Relaxed structures from a DFT study of the reaction B(C2H5)2* → BC2H5* + H* + C2H4(g) (β-hydride elimination; the group's β H atom goes to a surface Si atom that is two bonds from its site) at the two atoms of one dimer (Si-B(C2H5)2 and Si-H) on otherwise clean Si(001)-2×1

They can include metastable forms and reference structures, such as a clean host or a free molecule. Learned potentials proposed many of the starting structures, and made any amorphous part.

A slab (BC4H43Si112), relaxed in r2SCAN+rVV10 with the first 64 atoms held:
160
Lattice="15.3748 0 0 0 15.3748 0 0 0 25" pbc="T T F"
H 1.922 0.789 6
H 5.766 0.789 6
H 9.609 0.789 6
H 13.453 0.789 6
H 1.922 3.055 6
H 5.766 3.055 6
H 9.609 3.055 6
H 13.453 3.055 6
H 1.922 4.633 6
H 5.766 4.633 6
H 9.609 4.633 6
H 13.453 4.633 6
H 1.922 6.899 6
H 5.766 6.899 6
H 9.609 6.899 6
H 13.453 6.899 6
H 1.922 8.476 6
H 5.766 8.476 6
H 9.609 8.476 6
H 13.453 8.476 6
H 1.922 10.742 6
H 5.766 10.742 6
H 9.609 10.742 6
H 13.453 10.742 6
H 1.922 12.32 6
H 5.766 12.32 6
H 9.609 12.32 6
H 13.453 12.32 6
H 1.922 14.586 6
H 5.766 14.586 6
H 9.609 14.586 6
H 13.453 14.586 6
Si 1.922 1.922 6.968
Si 5.766 1.922 6.968
Si 9.609 1.922 6.968
Si 13.453 1.922 6.968
Si 1.922 5.766 6.968
Si 5.766 5.766 6.968
Si 9.609 5.766 6.968
Si 13.453 5.766 6.968
Si 1.922 9.609 6.968
Si 5.766 9.609 6.968
Si 9.609 9.609 6.968
Si 13.453 9.609 6.968
Si 1.922 13.453 6.968
Si 5.766 13.453 6.968
Si 9.609 13.453 6.968
Si 13.453 13.453 6.968
Si 0 1.922 8.327
Si 3.844 1.922 8.327
Si 7.687 1.922 8.327
Si 11.531 1.922 8.327
Si 0 5.766 8.327
Si 3.844 5.766 8.327
Si 7.687 5.766 8.327
Si 11.531 5.766 8.327
Si 0 9.609 8.327
Si 3.844 9.609 8.327
Si 7.687 9.609 8.327
Si 11.531 9.609 8.327
Si 0 13.453 8.327
Si 3.844 13.453 8.327
Si 7.687 13.453 8.327
Si 11.531 13.453 8.327
Si 3.906 0 9.68
Si 7.671 0 9.683
Si 11.6 0 9.676
Si 15.36 0 9.685
Si 3.863 3.843 9.686
Si 7.631 3.844 9.689
Si 11.543 3.843 9.687
Si 15.311 3.843 9.682
Si 3.907 7.688 9.682
Si 7.66 7.688 9.679
Si 11.589 7.687 9.677
Si 15.358 7.687 9.686
Si 3.865 11.531 9.687
Si 7.632 11.53 9.69
Si 11.544 11.531 9.687
Si 15.313 11.531 9.682
Si 1.954 -0.001 10.942
Si 9.646 0.001 10.927
Si 1.891 3.843 10.939
Si 1.953 7.687 10.941
Si 9.63 7.688 10.924
Si 1.893 11.53 10.94
Si 9.585 3.85 10.961
Si 9.586 11.524 10.962
Si 5.79 -0.001 11.136
Si 13.482 0.002 11.14
Si 5.739 3.845 11.144
Si 13.422 3.842 11.139
Si 5.788 7.688 11.145
Si 13.474 7.688 11.135
Si 5.742 11.527 11.148
Si 13.424 11.535 11.137
Si 1.919 1.922 12.268
Si 9.616 1.912 12.267
Si 1.92 5.764 12.267
Si 9.573 5.784 12.263
Si 1.923 9.609 12.269
Si 9.578 9.59 12.265
Si 1.921 13.451 12.268
Si 9.62 13.465 12.265
Si 5.758 1.916 12.546
Si 13.451 5.768 12.544
Si 13.456 9.609 12.54
Si 5.76 13.457 12.547
Si 13.451 13.456 12.55
Si 13.448 1.923 12.551
Si 5.773 5.764 12.554
Si 5.777 9.608 12.561
Si 3.733 1.813 13.806
Si 11.425 1.798 13.813
Si 0.101 2.031 13.802
Si 7.789 2.003 13.79
Si 0.102 5.655 13.801
Si 7.806 5.738 13.796
Si 11.406 5.819 13.773
Si 3.74 5.869 13.798
Si 3.741 9.501 13.802
Si 7.814 9.638 13.806
Si 11.413 9.562 13.77
Si 0.104 9.717 13.801
Si 0.104 13.343 13.801
Si 7.794 13.373 13.787
Si 3.734 13.559 13.808
Si 11.43 13.588 13.81
Si 0.978 0 14.537
Si 8.7 0.001 14.549
Si 2.85 3.845 14.537
Si 10.5 3.809 14.525
Si 0.985 7.685 14.534
Si 2.852 11.527 14.54
Si 10.515 11.575 14.518
Si 10.697 7.695 15.04
Si 8.279 7.678 15.067
Si 8.29 3.851 15.176
Si 8.31 11.531 15.173
Si 3.2 0 15.262
Si 10.927 0.004 15.297
Si 0.623 3.843 15.264
Si 3.209 7.683 15.254
Si 0.624 11.53 15.263
H 11.307 7.693 16.402
H 5.917 9.931 16.36
H 6.414 5.718 16.764
B 7.422 7.725 16.925
C 6.022 9.722 17.43
C 6.751 6.442 17.511
H 8.182 9.761 17.522
H 5.184 9.086 17.721
C 7.38 9.054 17.748
H 8.72 5.514 17.827
H 5.931 10.674 17.955
H 5.889 6.698 18.139
C 7.827 5.775 18.401
H 7.443 4.851 18.836
H 7.413 8.845 18.825
H 8.132 6.434 19.216

A slab (BC4H43Si112), relaxed in r2SCAN+rVV10 with the first 64 atoms held:
160
Lattice="15.3748 0 0 0 15.3748 0 0 0 25" pbc="T T F"
H 1.922 0.789 6
H 5.766 0.789 6
H 9.609 0.789 6
H 13.453 0.789 6
H 1.922 3.055 6
H 5.766 3.055 6
H 9.609 3.055 6
H 13.453 3.055 6
H 1.922 4.633 6
H 5.766 4.633 6
H 9.609 4.633 6
H 13.453 4.633 6
H 1.922 6.899 6
H 5.766 6.899 6
H 9.609 6.899 6
H 13.453 6.899 6
H 1.922 8.476 6
H 5.766 8.476 6
H 9.609 8.476 6
H 13.453 8.476 6
H 1.922 10.742 6
H 5.766 10.742 6
H 9.609 10.742 6
H 13.453 10.742 6
H 1.922 12.32 6
H 5.766 12.32 6
H 9.609 12.32 6
H 13.453 12.32 6
H 1.922 14.586 6
H 5.766 14.586 6
H 9.609 14.586 6
H 13.453 14.586 6
Si 1.922 1.922 6.968
Si 5.766 1.922 6.968
Si 9.609 1.922 6.968
Si 13.453 1.922 6.968
Si 1.922 5.766 6.968
Si 5.766 5.766 6.968
Si 9.609 5.766 6.968
Si 13.453 5.766 6.968
Si 1.922 9.609 6.968
Si 5.766 9.609 6.968
Si 9.609 9.609 6.968
Si 13.453 9.609 6.968
Si 1.922 13.453 6.968
Si 5.766 13.453 6.968
Si 9.609 13.453 6.968
Si 13.453 13.453 6.968
Si 0 1.922 8.327
Si 3.844 1.922 8.327
Si 7.687 1.922 8.327
Si 11.531 1.922 8.327
Si 0 5.766 8.327
Si 3.844 5.766 8.327
Si 7.687 5.766 8.327
Si 11.531 5.766 8.327
Si 0 9.609 8.327
Si 3.844 9.609 8.327
Si 7.687 9.609 8.327
Si 11.531 9.609 8.327
Si 0 13.453 8.327
Si 3.844 13.453 8.327
Si 7.687 13.453 8.327
Si 11.531 13.453 8.327
Si 3.86 0 9.687
Si 7.623 0 9.682
Si 11.544 0 9.687
Si 15.31 0 9.682
Si 3.904 3.842 9.679
Si 7.673 3.842 9.686
Si 11.59 3.844 9.687
Si 15.353 3.844 9.687
Si 3.86 7.687 9.685
Si 7.629 7.688 9.678
Si 11.559 7.687 9.678
Si 15.312 7.687 9.683
Si 3.905 11.533 9.679
Si 7.674 11.533 9.685
Si 11.592 11.531 9.685
Si 15.355 11.531 9.687
Si 1.89 0 10.941
Si 9.574 -0.001 10.945
Si 1.951 3.844 10.939
Si 1.891 7.688 10.943
Si 9.59 7.685 10.924
Si 1.952 11.532 10.939
Si 9.636 3.847 10.953
Si 9.637 11.53 10.95
Si 5.739 -0.001 11.145
Si 13.424 0.001 11.141
Si 5.79 3.836 11.132
Si 13.477 3.849 11.148
Si 5.742 7.686 11.134
Si 13.429 7.687 11.146
Si 5.792 11.537 11.134
Si 13.478 11.528 11.146
Si 9.652 9.598 12.248
Si 1.924 1.923 12.267
Si 9.608 1.92 12.277
Si 1.923 5.765 12.27
Si 9.644 5.776 12.256
Si 1.925 9.611 12.269
Si 1.924 13.453 12.267
Si 9.609 13.454 12.278
Si 5.759 5.757 12.531
Si 5.76 9.614 12.534
Si 13.454 13.455 12.549
Si 5.768 1.921 12.554
Si 13.455 1.922 12.551
Si 13.441 5.768 12.561
Si 13.444 9.608 12.558
Si 5.769 13.451 12.554
Si 7.8 5.81 13.748
Si 7.811 9.558 13.738
Si 0.109 1.816 13.803
Si 7.792 1.803 13.818
Si 3.739 2.03 13.804
Si 11.43 2.021 13.808
Si 3.742 5.656 13.802
Si 11.401 5.719 13.805
Si 0.104 5.872 13.802
Si 0.104 9.502 13.8
Si 3.742 9.723 13.804
Si 11.406 9.661 13.8
Si 3.738 13.348 13.804
Si 11.431 13.355 13.809
Si 0.107 13.561 13.801
Si 7.793 13.563 13.82
Si 2.854 0.002 14.54
Si 10.539 0.001 14.549
Si 0.994 3.846 14.539
Si 8.717 3.815 14.532
Si 2.865 7.689 14.535
Si 0.988 11.53 14.534
Si 8.721 11.552 14.535
Si 8.427 7.683 15.04
Si 10.845 7.694 14.984
Si 10.93 3.86 15.229
Si 10.935 11.514 15.229
Si 0.63 0 15.261
Si 3.221 3.844 15.266
Si 0.641 7.688 15.254
Si 3.212 11.535 15.265
Si 8.312 15.372 15.278
H 6.04 9.911 16.195
H 11.363 7.694 16.385
H 6.517 5.82 16.824
B 7.593 7.785 16.888
C 6.17 9.777 17.274
H 8.334 9.868 17.3
H 8.952 5.481 17.417
C 7.001 6.495 17.538
H 5.352 9.143 17.624
C 7.552 9.168 17.612
H 6.053 10.758 17.737
C 8.208 5.758 18.169
H 6.274 6.722 18.325
H 7.882 4.842 18.665
H 7.626 9.053 18.7
H 8.712 6.379 18.913

A slab (BC4H43Si112), relaxed in r2SCAN+rVV10 with the first 64 atoms held:
160
Lattice="15.3748 0 0 0 15.3748 0 0 0 27.5" pbc="T T F"
H 1.922 0.789 6
H 5.766 0.789 6
H 9.609 0.789 6
H 13.453 0.789 6
H 1.922 3.055 6
H 5.766 3.055 6
H 9.609 3.055 6
H 13.453 3.055 6
H 1.922 4.633 6
H 5.766 4.633 6
H 9.609 4.633 6
H 13.453 4.633 6
H 1.922 6.899 6
H 5.766 6.899 6
H 9.609 6.899 6
H 13.453 6.899 6
H 1.922 8.476 6
H 5.766 8.476 6
H 9.609 8.476 6
H 13.453 8.476 6
H 1.922 10.742 6
H 5.766 10.742 6
H 9.609 10.742 6
H 13.453 10.742 6
H 1.922 12.32 6
H 5.766 12.32 6
H 9.609 12.32 6
H 13.453 12.32 6
H 1.922 14.586 6
H 5.766 14.586 6
H 9.609 14.586 6
H 13.453 14.586 6
Si 1.922 1.922 6.968
Si 5.766 1.922 6.968
Si 9.609 1.922 6.968
Si 13.453 1.922 6.968
Si 1.922 5.766 6.968
Si 5.766 5.766 6.968
Si 9.609 5.766 6.968
Si 13.453 5.766 6.968
Si 1.922 9.609 6.968
Si 5.766 9.609 6.968
Si 9.609 9.609 6.968
Si 13.453 9.609 6.968
Si 1.922 13.453 6.968
Si 5.766 13.453 6.968
Si 9.609 13.453 6.968
Si 13.453 13.453 6.968
Si 0 1.922 8.327
Si 3.844 1.922 8.327
Si 7.687 1.922 8.327
Si 11.531 1.922 8.327
Si 0 5.766 8.327
Si 3.844 5.766 8.327
Si 7.687 5.766 8.327
Si 11.531 5.766 8.327
Si 0 9.609 8.327
Si 3.844 9.609 8.327
Si 7.687 9.609 8.327
Si 11.531 9.609 8.327
Si 0 13.453 8.327
Si 3.844 13.453 8.327
Si 7.687 13.453 8.327
Si 11.531 13.453 8.327
Si 3.861 0 9.687
Si 7.623 0 9.682
Si 11.544 0 9.687
Si 15.31 0 9.681
Si 3.904 3.842 9.679
Si 7.673 3.842 9.685
Si 11.59 3.844 9.687
Si 15.353 3.844 9.687
Si 3.86 7.687 9.685
Si 7.629 7.687 9.678
Si 11.559 7.687 9.678
Si 15.312 7.687 9.683
Si 3.905 11.533 9.679
Si 7.673 11.533 9.685
Si 11.591 11.531 9.685
Si 15.355 11.531 9.687
Si 1.889 0.002 10.941
Si 9.574 -0.001 10.944
Si 1.951 3.845 10.939
Si 1.892 7.688 10.943
Si 9.59 7.686 10.924
Si 1.952 11.533 10.939
Si 9.635 3.847 10.953
Si 9.637 11.53 10.95
Si 13.424 0.001 11.141
Si 5.79 3.835 11.132
Si 13.477 3.849 11.148
Si 5.741 7.686 11.135
Si 13.429 7.687 11.146
Si 5.792 11.537 11.134
Si 13.478 11.528 11.146
Si 5.739 15.373 11.145
Si 9.652 9.598 12.248
Si 1.922 1.925 12.267
Si 9.608 1.919 12.275
Si 1.922 5.765 12.27
Si 9.643 5.776 12.256
Si 1.925 9.612 12.269
Si 1.923 13.454 12.267
Si 9.609 13.455 12.279
Si 5.758 5.757 12.531
Si 5.76 9.614 12.534
Si 13.453 13.455 12.549
Si 5.769 1.921 12.554
Si 13.455 1.921 12.551
Si 13.441 5.768 12.562
Si 13.444 9.608 12.559
Si 5.769 13.451 12.556
Si 7.8 5.81 13.747
Si 7.811 9.559 13.738
Si 0.108 1.816 13.805
Si 7.793 1.802 13.817
Si 3.738 2.03 13.802
Si 11.429 2.021 13.807
Si 3.741 5.654 13.802
Si 11.401 5.719 13.805
Si 0.104 5.871 13.803
Si 0.105 9.502 13.8
Si 3.741 9.722 13.804
Si 11.406 9.661 13.8
Si 3.738 13.345 13.804
Si 11.43 13.353 13.809
Si 0.106 13.561 13.802
Si 7.794 13.565 13.821
Si 2.853 0 14.535
Si 10.539 -0.001 14.548
Si 0.992 3.845 14.542
Si 8.718 3.815 14.529
Si 2.864 7.688 14.534
Si 0.988 11.53 14.533
Si 8.722 11.553 14.534
Si 8.426 7.684 15.04
Si 10.844 7.694 14.984
Si 10.931 3.859 15.229
Si 10.935 11.513 15.231
Si 0.631 -0.001 15.261
Si 3.22 3.842 15.266
Si 0.641 7.687 15.254
Si 3.212 11.534 15.266
Si 8.314 15.373 15.281
H 6.044 9.918 16.198
H 11.362 7.695 16.386
H 6.511 5.823 16.821
B 7.591 7.785 16.887
C 6.173 9.782 17.276
H 8.337 9.866 17.301
H 8.946 5.479 17.411
C 6.997 6.495 17.536
H 5.353 9.15 17.624
C 7.553 9.168 17.613
H 6.058 10.763 17.741
C 8.204 5.755 18.164
H 6.271 6.723 18.324
H 7.878 4.839 18.658
H 7.627 9.052 18.7
H 8.71 6.374 18.908

A slab (BC4H43Si112), relaxed in r2SCAN+rVV10 with the first 64 atoms held:
160
Lattice="15.3748 0 0 0 15.3748 0 0 0 27.5" pbc="T T F"
H 1.922 0.789 6
H 5.766 0.789 6
H 9.609 0.789 6
H 13.453 0.789 6
H 1.922 3.055 6
H 5.766 3.055 6
H 9.609 3.055 6
H 13.453 3.055 6
H 1.922 4.633 6
H 5.766 4.633 6
H 9.609 4.633 6
H 13.453 4.633 6
H 1.922 6.899 6
H 5.766 6.899 6
H 9.609 6.899 6
H 13.453 6.899 6
H 1.922 8.476 6
H 5.766 8.476 6
H 9.609 8.476 6
H 13.453 8.476 6
H 1.922 10.742 6
H 5.766 10.742 6
H 9.609 10.742 6
H 13.453 10.742 6
H 1.922 12.32 6
H 5.766 12.32 6
H 9.609 12.32 6
H 13.453 12.32 6
H 1.922 14.586 6
H 5.766 14.586 6
H 9.609 14.586 6
H 13.453 14.586 6
Si 1.922 1.922 6.968
Si 5.766 1.922 6.968
Si 9.609 1.922 6.968
Si 13.453 1.922 6.968
Si 1.922 5.766 6.968
Si 5.766 5.766 6.968
Si 9.609 5.766 6.968
Si 13.453 5.766 6.968
Si 1.922 9.609 6.968
Si 5.766 9.609 6.968
Si 9.609 9.609 6.968
Si 13.453 9.609 6.968
Si 1.922 13.453 6.968
Si 5.766 13.453 6.968
Si 9.609 13.453 6.968
Si 13.453 13.453 6.968
Si 0 1.922 8.327
Si 3.844 1.922 8.327
Si 7.687 1.922 8.327
Si 11.531 1.922 8.327
Si 0 5.766 8.327
Si 3.844 5.766 8.327
Si 7.687 5.766 8.327
Si 11.531 5.766 8.327
Si 0 9.609 8.327
Si 3.844 9.609 8.327
Si 7.687 9.609 8.327
Si 11.531 9.609 8.327
Si 0 13.453 8.327
Si 3.844 13.453 8.327
Si 7.687 13.453 8.327
Si 11.531 13.453 8.327
Si 3.864 0 9.687
Si 7.63 -0.001 9.688
Si 11.544 0.001 9.688
Si 15.315 0.002 9.68
Si 3.903 3.842 9.679
Si 7.672 3.843 9.686
Si 11.588 3.845 9.688
Si 15.352 3.843 9.687
Si 3.861 7.687 9.683
Si 7.635 7.689 9.683
Si 11.555 7.687 9.681
Si 15.314 7.686 9.679
Si 3.905 11.532 9.679
Si 7.668 11.532 9.684
Si 11.585 11.53 9.684
Si 15.356 11.531 9.685
Si 1.893 0 10.941
Si 1.949 3.842 10.938
Si 1.892 7.686 10.938
Si 9.594 7.697 10.942
Si 1.952 11.532 10.938
Si 9.632 11.528 10.948
Si 9.633 3.851 10.955
Si 9.582 15.372 10.96
Si 13.428 0.008 11.135
Si 5.79 3.836 11.133
Si 13.475 3.848 11.149
Si 5.742 7.688 11.131
Si 13.433 7.68 11.137
Si 5.787 11.535 11.136
Si 13.476 11.528 11.137
Si 5.741 15.372 11.146
Si 1.923 1.923 12.267
Si 9.607 1.926 12.285
Si 1.918 5.763 12.264
Si 9.64 5.779 12.263
Si 1.924 9.61 12.263
Si 9.611 9.614 12.266
Si 9.575 13.442 12.276
Si 1.926 13.453 12.267
Si 5.756 5.76 12.528
Si 5.765 9.608 12.534
Si 13.462 9.604 12.539
Si 13.47 13.458 12.532
Si 5.767 1.922 12.553
Si 13.45 1.922 12.556
Si 13.441 5.766 12.561
Si 5.773 13.452 12.555
Si 0.108 1.816 13.804
Si 7.788 1.81 13.822
Si 3.738 2.03 13.804
Si 11.426 2.035 13.821
Si 3.735 5.656 13.793
Si 11.404 5.715 13.806
Si 7.794 5.82 13.753
Si 0.104 5.871 13.801
Si 0.11 9.497 13.799
Si 7.803 9.585 13.755
Si 11.428 9.594 13.768
Si 3.741 9.715 13.791
Si 3.743 13.344 13.801
Si 11.439 13.419 13.768
Si 7.802 13.505 13.809
Si 0.111 13.56 13.803
Si 10.498 0.028 14.547
Si 0.993 3.846 14.538
Si 8.707 3.825 14.539
Si 2.859 7.688 14.529
Si 0.992 11.526 14.534
Si 2.856 15.373 14.536
Si 10.752 11.513 14.938
Si 10.819 7.67 14.989
Si 8.354 11.527 14.972
Si 8.413 7.7 15.056
Si 10.921 3.871 15.239
Si 8.283 15.35 15.244
Si 0.631 0.001 15.261
Si 3.22 3.848 15.264
Si 0.636 7.684 15.26
Si 3.218 11.525 15.256
H 5.492 7.211 16.046
H 11.369 7.694 16.38
H 5.693 8.897 16.383
H 7.844 11.502 16.376
B 7.476 7.711 16.824
C 5.905 7.899 16.801
H 9.304 9.052 17.702
H 9.127 6.577 18.001
H 4.068 7.935 17.975
C 5.131 7.724 18.108
C 8.402 8.609 18.105
C 8.262 7.198 18.211
H 5.215 6.703 18.485
H 7.705 9.277 18.595
H 7.551 6.802 18.927
H 5.495 8.397 18.889

A slab (BC4H43Si112), relaxed in r2SCAN+rVV10 with the first 64 atoms held:
160
Lattice="15.3748 0 0 0 15.3748 0 0 0 27.5" pbc="T T F"
H 1.922 0.789 6
H 5.766 0.789 6
H 9.609 0.789 6
H 13.453 0.789 6
H 1.922 3.055 6
H 5.766 3.055 6
H 9.609 3.055 6
H 13.453 3.055 6
H 1.922 4.633 6
H 5.766 4.633 6
H 9.609 4.633 6
H 13.453 4.633 6
H 1.922 6.899 6
H 5.766 6.899 6
H 9.609 6.899 6
H 13.453 6.899 6
H 1.922 8.476 6
H 5.766 8.476 6
H 9.609 8.476 6
H 13.453 8.476 6
H 1.922 10.742 6
H 5.766 10.742 6
H 9.609 10.742 6
H 13.453 10.742 6
H 1.922 12.32 6
H 5.766 12.32 6
H 9.609 12.32 6
H 13.453 12.32 6
H 1.922 14.586 6
H 5.766 14.586 6
H 9.609 14.586 6
H 13.453 14.586 6
Si 1.922 1.922 6.968
Si 5.766 1.922 6.968
Si 9.609 1.922 6.968
Si 13.453 1.922 6.968
Si 1.922 5.766 6.968
Si 5.766 5.766 6.968
Si 9.609 5.766 6.968
Si 13.453 5.766 6.968
Si 1.922 9.609 6.968
Si 5.766 9.609 6.968
Si 9.609 9.609 6.968
Si 13.453 9.609 6.968
Si 1.922 13.453 6.968
Si 5.766 13.453 6.968
Si 9.609 13.453 6.968
Si 13.453 13.453 6.968
Si 0 1.922 8.327
Si 3.844 1.922 8.327
Si 7.687 1.922 8.327
Si 11.531 1.922 8.327
Si 0 5.766 8.327
Si 3.844 5.766 8.327
Si 7.687 5.766 8.327
Si 11.531 5.766 8.327
Si 0 9.609 8.327
Si 3.844 9.609 8.327
Si 7.687 9.609 8.327
Si 11.531 9.609 8.327
Si 0 13.453 8.327
Si 3.844 13.453 8.327
Si 7.687 13.453 8.327
Si 11.531 13.453 8.327
Si 3.859 0 9.687
Si 7.622 0 9.682
Si 11.544 0 9.688
Si 15.31 0.001 9.683
Si 3.903 3.842 9.678
Si 7.674 3.842 9.686
Si 11.59 3.843 9.687
Si 15.352 3.844 9.688
Si 3.859 7.687 9.685
Si 7.629 7.688 9.678
Si 11.56 7.687 9.677
Si 15.312 7.688 9.683
Si 3.905 11.532 9.679
Si 7.674 11.532 9.685
Si 11.592 11.532 9.686
Si 15.355 11.531 9.687
Si 1.889 0 10.943
Si 9.573 0 10.944
Si 1.95 3.844 10.938
Si 1.892 7.688 10.943
Si 9.592 7.685 10.921
Si 1.953 11.531 10.94
Si 9.637 3.847 10.953
Si 9.638 11.529 10.951
Si 13.424 0.002 11.144
Si 5.79 3.836 11.13
Si 13.476 3.848 11.15
Si 5.741 7.686 11.133
Si 13.43 7.688 11.146
Si 5.792 11.535 11.133
Si 13.478 11.53 11.148
Si 5.738 15.373 11.143
Si 9.655 9.596 12.247
Si 1.923 1.924 12.268
Si 9.607 1.92 12.277
Si 1.922 5.764 12.268
Si 9.645 5.778 12.253
Si 1.927 9.61 12.271
Si 1.924 13.452 12.269
Si 9.607 13.455 12.277
Si 5.757 5.758 12.528
Si 5.761 9.613 12.534
Si 5.767 1.922 12.55
Si 13.453 1.922 12.556
Si 13.439 5.769 12.562
Si 13.445 9.609 12.558
Si 5.769 13.449 12.551
Si 13.454 13.457 12.552
Si 7.8 5.81 13.739
Si 7.814 9.552 13.735
Si 0.11 1.817 13.807
Si 7.788 1.8 13.816
Si 3.74 2.035 13.802
Si 11.425 2.023 13.814
Si 3.74 5.657 13.8
Si 11.4 5.723 13.807
Si 0.103 5.871 13.801
Si 0.105 9.503 13.8
Si 3.744 9.722 13.809
Si 11.408 9.662 13.801
Si 3.741 13.345 13.803
Si 11.427 13.36 13.81
Si 0.108 13.561 13.805
Si 7.791 13.56 13.817
Si 2.866 0.003 14.536
Si 10.526 0.003 14.549
Si 0.995 3.847 14.541
Si 8.711 3.813 14.525
Si 2.862 7.689 14.538
Si 0.99 11.531 14.536
Si 8.72 11.549 14.531
Si 8.434 7.674 15.043
Si 10.85 7.698 14.99
Si 10.921 3.865 15.231
Si 10.932 11.517 15.227
Si 0.644 0.001 15.259
Si 3.224 3.847 15.267
Si 0.636 7.688 15.255
Si 3.214 11.536 15.267
Si 8.299 15.369 15.28
H 6.25 10.291 16.286
H 5.936 6.226 16.36
H 11.371 7.698 16.39
B 7.416 7.849 16.789
H 8.124 5.254 17.196
C 6.455 6.688 17.208
C 6.311 10.021 17.345
H 8.459 9.734 17.436
C 7.556 9.151 17.641
H 5.384 9.503 17.599
C 7.343 5.611 17.875
H 5.691 7.01 17.924
H 6.341 10.951 17.916
H 6.744 4.75 18.176
H 7.559 8.91 18.711
H 7.844 6 18.764

A slab (BC2H39Si112), relaxed in r2SCAN+rVV10 with the first 64 atoms held:
154
Lattice="15.3748 0 0 0 15.3748 0 0 0 27.5" pbc="T T F"
H 1.922 0.789 6
H 5.766 0.789 6
H 9.609 0.789 6
H 13.453 0.789 6
H 1.922 3.055 6
H 5.766 3.055 6
H 9.609 3.055 6
H 13.453 3.055 6
H 1.922 4.633 6
H 5.766 4.633 6
H 9.609 4.633 6
H 13.453 4.633 6
H 1.922 6.899 6
H 5.766 6.899 6
H 9.609 6.899 6
H 13.453 6.899 6
H 1.922 8.476 6
H 5.766 8.476 6
H 9.609 8.476 6
H 13.453 8.476 6
H 1.922 10.742 6
H 5.766 10.742 6
H 9.609 10.742 6
H 13.453 10.742 6
H 1.922 12.32 6
H 5.766 12.32 6
H 9.609 12.32 6
H 13.453 12.32 6
H 1.922 14.586 6
H 5.766 14.586 6
H 9.609 14.586 6
H 13.453 14.586 6
Si 1.922 1.922 6.968
Si 5.766 1.922 6.968
Si 9.609 1.922 6.968
Si 13.453 1.922 6.968
Si 1.922 5.766 6.968
Si 5.766 5.766 6.968
Si 9.609 5.766 6.968
Si 13.453 5.766 6.968
Si 1.922 9.609 6.968
Si 5.766 9.609 6.968
Si 9.609 9.609 6.968
Si 13.453 9.609 6.968
Si 1.922 13.453 6.968
Si 5.766 13.453 6.968
Si 9.609 13.453 6.968
Si 13.453 13.453 6.968
Si 0 1.922 8.327
Si 3.844 1.922 8.327
Si 7.687 1.922 8.327
Si 11.531 1.922 8.327
Si 0 5.766 8.327
Si 3.844 5.766 8.327
Si 7.687 5.766 8.327
Si 11.531 5.766 8.327
Si 0 9.609 8.327
Si 3.844 9.609 8.327
Si 7.687 9.609 8.327
Si 11.531 9.609 8.327
Si 0 13.453 8.327
Si 3.844 13.453 8.327
Si 7.687 13.453 8.327
Si 11.531 13.453 8.327
Si 3.863 0.001 9.687
Si 7.633 -0.001 9.691
Si 11.549 0.001 9.688
Si 15.327 0.002 9.68
Si 3.9 3.843 9.684
Si 7.673 3.842 9.688
Si 11.597 3.842 9.683
Si 15.368 3.842 9.683
Si 3.858 7.687 9.682
Si 7.635 7.69 9.683
Si 11.562 7.691 9.681
Si 15.33 7.686 9.678
Si 3.878 11.536 9.674
Si 7.659 11.53 9.683
Si 11.565 11.522 9.695
Si 15.349 11.533 9.676
Si 9.641 3.822 10.948
Si 9.597 7.677 10.941
Si 1.93 11.54 10.945
Si 1.901 0.004 10.953
Si 1.953 3.843 10.956
Si 1.901 7.685 10.954
Si 9.604 11.492 10.976
Si 9.588 15.359 10.962
Si 5.742 0.009 11.145
Si 13.437 0.008 11.127
Si 5.792 3.84 11.138
Si 13.491 3.837 11.131
Si 5.744 7.697 11.13
Si 13.444 7.682 11.129
Si 13.47 11.535 11.126
Si 5.766 11.569 11.112
Si 9.674 5.754 12.24
Si 1.928 1.923 12.279
Si 9.619 1.909 12.299
Si 1.932 5.765 12.28
Si 1.905 9.617 12.256
Si 9.607 9.559 12.314
Si 9.582 13.427 12.274
Si 1.919 13.456 12.272
Si 13.471 1.919 12.546
Si 5.733 5.773 12.531
Si 13.486 5.756 12.529
Si 5.695 9.645 12.492
Si 13.483 9.614 12.52
Si 13.482 13.461 12.522
Si 5.761 1.929 12.561
Si 5.756 13.468 12.554
Si 7.807 5.73 13.698
Si 7.716 9.684 13.746
Si 11.452 13.424 13.75
Si 0.116 1.825 13.803
Si 7.789 1.801 13.822
Si 3.737 2.036 13.816
Si 11.453 2.022 13.812
Si 3.734 5.666 13.821
Si 11.457 5.663 13.762
Si 0.117 5.873 13.804
Si 0.111 9.513 13.796
Si 11.456 9.619 13.759
Si 3.701 9.736 13.78
Si 3.729 13.363 13.797
Si 7.798 13.539 13.787
Si 0.109 13.573 13.802
Si 2.854 0.012 14.531
Si 10.522 0.027 14.549
Si 0.983 3.849 14.542
Si 8.759 3.783 14.546
Si 2.858 7.7 14.524
Si 0.973 11.545 14.52
Si 10.789 11.529 14.948
Si 8.636 7.489 15.006
Si 11.005 7.643 14.95
Si 8.401 11.595 14.987
Si 10.981 3.858 15.246
Si 3.194 11.546 15.247
Si 8.304 15.351 15.247
Si 0.633 0.01 15.258
Si 3.207 3.848 15.271
Si 0.634 7.697 15.255
B 7.319 8.722 15.557
H 5.318 8.325 16.084
H 5.664 10.027 16.23
H 11.467 7.66 16.369
C 6.091 9.038 16.431
H 7.873 11.543 16.382
C 6.316 8.846 17.938
H 6.67 7.838 18.156
H 7.059 9.551 18.312
H 5.388 9.014 18.486
